Relaxed structures from a DFT study of cleavage through a sheet of interstitial H in the (10-10) plane of AlN (P63mc); wurtzite structure, 6.47 H per nm² or 1 per primitive cell of the plane, neutral cell, cut between atomic planes 1.79 Å apart, with Al and N outermost on both sides

They can include metastable forms, forms that only their symmetry keeps from distorting, and reference structures, such as a clean host or a free molecule. Many lattices were held, and may come from another functional. Learned potentials proposed many of the starting structures, and made any amorphous part.

A slab (8 Al, 1 H and 8 N atoms), relaxed in r2SCAN with the first 4 atoms held:
17
Lattice="3.1049 0 0 0 4.9754 0 0 0 21.5" pbc="T T F"
N 3.105 0.6 9.835
Al 3.105 2.499 9.835
Al 3.105 0.011 11.628
N 3.105 3.088 11.628
N 3.105 2.592 6.312
Al 3.105 0.863 6.562
Al 1.552 3.182 7.027
N 1.552 0.1 7.104
N 1.552 3.074 8.984
Al 1.552 4.943 9.015
N 1.552 0.605 12.527
Al 1.552 2.506 12.523
N 1.552 3.096 14.315
Al 1.552 4.968 14.307
N 3.105 0.625 15.168
Al 3.105 2.538 15.303
H 3.105 0.264 16.127

A slab (8 Al, 1 H and 8 N atoms, net moment 1 μB), relaxed in r2SCAN with the first 4 atoms held:
17
Lattice="3.1049 0 0 0 4.9754 0 0 0 21.5" pbc="T T F"
N 3.104 0.6 9.835
Al 3.104 2.499 9.835
Al 3.104 0.011 11.628
N 3.104 3.088 11.628
N 3.104 2.593 6.31
Al 3.104 0.864 6.562
Al 1.551 3.183 7.026
N 1.551 0.101 7.103
N 1.551 3.075 8.983
Al 1.551 4.944 9.015
N 1.551 0.604 12.524
Al 1.551 2.505 12.526
N 1.551 3.094 14.315
Al 1.551 4.967 14.3
N 3.104 0.628 15.156
Al 3.104 2.543 15.283
H 3.104 0.246 16.108

A periodic cell of the crystal with a sheet of the guest (8 Al, 1 H and 8 N atoms), relaxed in r2SCAN with its height free:
17
Lattice="3.1049 0 0 0 4.9754 0 0 0 10.8394" pbc="T T T"
H 1.497 4.278 0.053
Al 3.044 4.957 0.918
N 3.043 3.003 0.954
N 1.491 0.575 1.891
Al 1.491 2.453 1.875
N 1.491 3.053 3.662
Al 1.491 4.95 3.671
N 3.043 0.561 4.568
Al 3.043 2.458 4.561
N 3.043 3.047 6.352
Al 3.043 4.946 6.363
Al 1.49 2.454 7.244
N 1.49 0.558 7.258
N 1.49 3.059 9.032
Al 1.49 4.964 9.068
N 3.043 0.627 9.918
Al 3.042 2.496 9.958

A periodic cell of the crystal with a sheet of the guest (8 Al, 1 H and 8 N atoms, net moment 1 μB), relaxed in r2SCAN with its height free:
17
Lattice="3.1049 0 0 0 4.9754 0 0 0 10.8195" pbc="T T T"
H 1.557 1.696 0.089
N 0.005 3.097 1.017
Al 0.005 4.966 0.997
N 1.557 0.566 1.916
Al 1.557 2.477 1.89
N 1.557 3.05 3.695
Al 1.557 4.946 3.708
N 0.005 0.562 4.599
Al 0.005 2.46 4.59
N 0.005 3.044 6.385
Al 0.005 4.942 6.389
N 1.557 0.559 7.286
Al 1.557 2.456 7.284
N 1.557 3.054 9.067
Al 1.557 4.935 9.073
N 0.005 0.528 9.987
Al 0.005 2.468 10.018
